Relaxed crystal structures

Ti4TaB6 (Cmmm), relaxed in r2SCAN:
{"group": "Cmmm", "cell": {"a": 3.05, "b": 22.283, "c": 3.278}, "sites": [["Ti", "4i", 0, 0.3848, 0], ["Ti", "4j", 0, 0.1949, 0.5], ["Ta", "2a", 0, 0, 0], ["B", "4i", 0, 0.2719, 0], ["B", "4j", 0, 0.0832, 0.5], ["B", "4j", 0, 0.4591, 0.5]]}

Ti4TaB6 (Amm2), relaxed in r2SCAN:
{"group": "Amm2", "cell": {"a": 3.269, "b": 3.05, "c": 22.334}, "sites": [["Ti", "2a", 0, 0, 0], ["Ti", "2a", 0, 0, 0.3865], ["Ti", "2a", 0, 0, 0.6133], ["Ta", "2b", 0.5, 0, 0.1947], ["Ti", "2b", 0.5, 0, 0.807], ["B", "2a", 0, 0, 0.2739], ["B", "2a", 0, 0, 0.7291], ["B", "2b", 0.5, 0, 0.081], ["B", "2b", 0.5, 0, 0.919], ["B", "2b", 0.5, 0, 0.4607], ["B", "2b", 0.5, 0, 0.5393]]}

Ti3Zn2N (P4132), relaxed in PBEsol:
{"group": "P4_132", "cell": {"a": 6.759}, "sites": [["Ti", "12d", 0.125, 0.2101, 0.4601], ["Zn", "8c", 0.0715, 0.0715, 0.0715], ["N", "4a", 0.375, 0.375, 0.375]]}

Ti4Ni2As3 (Amm2), relaxed in r2SCAN:
{"group": "Amm2", "cell": {"a": 3.554, "b": 11.186, "c": 6.508}, "sites": [["Ti", "2a", 0, 0, 0], ["Ti", "2b", 0.5, 0, 0.3401], ["Ti", "4d", 0, 0.2026, 0.3781], ["Ni", "4e", 0.5, 0.1304, 0.7108], ["As", "2a", 0, 0, 0.6112], ["As", "4e", 0.5, 0.1688, 0.0772]]}
